Relaxed surfaces of Ga2TeSe2 (I41md)

Miller indices refer to the conventional cell with roughly a = 7.3 Å, c = 10.8 Å. A slab's termination, or an adsorbate's site, needn't be the most stable one. Unless it was free, the lattice is the bulk crystal's, which may come from another functional.

A (110) slab (12 Ga, 12 Se and 6 Te atoms), relaxed in r2SCAN+rVV10:
30
Lattice="7.4165 0 0 -0.2727 7.4114 0 0 0 29.7043" pbc="T T F"
Se 1.884 2.613 7.14
Ga 2.113 4.834 7.639
Te 0.712 6.751 8.451
Se 4.142 4.85 9.028
Ga 2.83 2.715 9.392
Se 4.677 1.186 9.666
Ga 2.859 6.702 9.904
Te 0.998 3 11.189
Ga 4.809 0.885 12.124
Se 6.331 6.67 12.213
Se 2.68 6.661 12.319
Ga 1.1 0.809 12.473
Te 4.567 2.952 13.611
Ga 6.56 6.491 14.675
Se 0.789 4.721 14.79
Se 0.925 1.015 14.914
Ga 6.696 2.785 15.029
Te 4.43 6.658 16.093
Ga 0.964 4.515 17.232
Se 2.816 2.955 17.385
Se 6.467 2.964 17.491
Ga 4.673 4.591 17.581
Te 0.862 6.705 18.515
Ga 2.995 2.996 19.8
Se 4.541 4.892 20.038
Ga 2.694 6.421 20.312
Se 4.278 1.145 20.676
Te 0.848 3.045 21.253
Ga 2.249 1.128 22.065
Se 1.748 6.319 22.564

A (110) slab (24 Ga, 24 Se and 12 Te atoms), relaxed in r2SCAN+rVV10 with the first 20 atoms held:
60
Lattice="10.2938 0 0 0 10.6795 0 0 0 28.5417" pbc="T T F"
Ga 8.879 2.67 12.277
Ga 3.732 8.01 12.277
Se 9.005 0.262 12.403
Se 6.432 2.932 12.406
Se 3.858 5.602 12.403
Se 1.285 8.272 12.406
Ga 1.159 0 12.532
Ga 6.306 5.34 12.532
Te 0 4.278 13.691
Te 5.147 9.617 13.691
Ga 9.135 0 14.85
Ga 3.988 5.34 14.85
Se 1.288 0.262 14.98
Se 3.862 2.932 14.976
Se 6.435 5.602 14.98
Se 9.009 8.272 14.976
Ga 1.414 2.67 15.106
Ga 6.561 8.01 15.106
Te 7.72 1.608 16.265
Te 2.573 6.947 16.265
Se 7.058 9.144 6.105
Se 1.296 3.205 6.749
Ga 1.392 5.842 6.951
Se 8.688 5.813 7.24
Se 3.678 0.347 7.288
Ga 8.672 8.115 7.531
Ga 5.978 10.484 7.579
Ga 3.288 2.762 7.661
Te 5.118 4.251 8.562
Te 10.25 9.664 8.712
Ga 9.181 5.365 9.583
Se 9.007 2.936 9.791
Se 1.264 5.575 9.769
Se 3.836 8.271 9.808
Ga 3.874 10.663 9.772
Se 6.372 0.235 9.876
Ga 6.589 2.698 9.965
Ga 1.368 7.913 9.977
Te 7.767 6.913 11.142
Te 2.568 1.663 11.171
Ga 3.802 2.696 17.446
Ga 8.798 7.878 17.361
Se 1.321 2.9 17.579
Se 6.413 8.29 17.58
Ga 1.227 5.288 17.72
Se 9.059 5.515 17.665
Ga 6.38 0.05 17.78
Se 3.928 0.312 17.823
Te 5.477 4.351 18.368
Te 10.144 9.336 19.148
Ga 1.966 7.88 19.881
Se 6.855 0.508 20.089
Ga 9.202 5.582 20.148
Se 1.488 5.559 20.161
Ga 4.386 0.261 20.312
Ga 6.223 2.969 20.43
Se 3.863 8.641 20.887
Te 8.674 7.979 21.044
Se 8.196 3.927 21.464
Te 4.032 2.321 21.754

A (101) slab (12 Ga, 12 Se and 6 Te atoms), relaxed in r2SCAN+rVV10 with the first 13 atoms held:
30
Lattice="7.2788 0 0 -3.6394 6.4621 0 0 0 31.5565" pbc="T T F"
Ga 0 3.646 12.397
Te 0 1.191 13.145
Se 0 5.535 13.901
Te 3.639 3.397 14.648
Ga -1.639 4.725 15.554
Ga 1.639 4.725 15.554
Ga 0 1.392 15.703
Se 1.822 0.253 16.91
Se 5.457 0.253 16.91
Se 0 3.483 16.912
Ga 3.639 6.008 18.412
Te 3.639 3.553 19.159
Se 0 1.436 19.915
Te 0 4.703 7.176
Se 3.639 3.404 7.613
Te 0 2.032 7.942
Ga 2.18 2.657 9.303
Ga 5.099 2.657 9.303
Ga 0 5.413 9.674
Se 3.639 1.169 10.621
Se -1.841 4.413 10.921
Se 1.841 4.413 10.921
Te 0 5.785 20.735
Ga 1.623 0.671 21.593
Ga 5.656 0.671 21.593
Ga 3.639 3.697 21.775
Se 1.815 2.627 22.936
Se 5.464 2.627 22.936
Se 3.639 5.834 22.925
Ga 3.639 1.074 24.228

A (100) slab (12 Ga, 12 Se and 6 Te atoms), relaxed in r2SCAN+rVV10:
30
Lattice="7.2788 0 0 0 10.6795 0 0 0 25.1833" pbc="T T F"
Ga 0 6.988 6.966
Se 3.639 4.401 7.507
Te 3.639 2.045 8.553
Se 1.819 7.734 8.846
Se 5.46 7.734 8.846
Te 0 3.794 9.112
Ga 2.004 5.387 9.162
Ga 5.275 5.387 9.162
Ga 0 8.023 10.458
Se 0 10.445 10.743
Ga 3.639 2.863 11.015
Se 3.639 5.267 10.976
Ga 1.632 0.004 12.592
Ga 5.647 0.004 12.592
Se 1.808 2.427 12.592
Se 5.471 2.427 12.592
Te 0 6.527 12.592
Te 3.639 9.096 12.592
Ga 3.639 2.863 14.168
Se 3.639 5.267 14.207
Se 0 10.445 14.441
Ga 0 8.023 14.726
Ga 2.004 5.387 16.022
Ga 5.275 5.387 16.022
Te 0 3.794 16.072
Se 1.819 7.734 16.338
Se 5.46 7.734 16.338
Te 3.639 2.045 16.63
Se 3.639 4.401 17.676
Ga 0 6.988 18.217

A (211) slab (16 Ga, 16 Se and 8 Te atoms), relaxed in r2SCAN+rVV10 with the first 15 atoms held:
40
Lattice="7.4165 0 0 -3.2992 12.2508 0 0 0 27.1033" pbc="T T F"
Ga 6.612 1.244 11.178
Se 0.842 2.896 11.804
Ga -0.668 4.714 12.503
Ga -2.495 11.007 12.58
Ga 1.213 10.899 12.812
Te 4.746 8.476 12.967
Se 2.625 0.137 13.359
Se 6.334 0.136 13.362
Se 0.978 6.26 13.358
Te 4.609 4.032 13.746
Ga -0.532 7.97 14.292
Se 1.115 9.621 14.918
Ga -0.395 11.44 15.617
Ga 1.077 5.481 15.694
Ga 4.785 5.374 15.926
Se 4.555 4.925 7.168
Se 3.848 8.906 7.671
Ga 3.536 6.672 8.26
Ga 0.813 4.022 9.189
Ga 4.587 4.327 9.516
Ga 3.186 9.951 9.616
Te 4.389 1.786 10.068
Se -2.66 11.671 10.198
Se 2.686 5.765 10.258
Se -1.044 5.707 10.363
Te 0.999 9.431 10.743
Te 0.902 2.971 16.247
Se 2.928 6.988 16.273
Se -0.815 6.841 16.532
Se 4.515 0.755 16.625
Te -2.469 10.631 16.937
Ga 3.015 2.466 17.607
Se 4.507 4.328 18.28
Ga 3.199 6.365 18.527
Ga 0.737 0.039 18.83
Ga 1.229 11.918 18.849
Te 0.528 9.381 18.89
Se 2.66 1.159 19.712
Se 6.339 0.461 20.169
Te 2.5 7.996 20.319
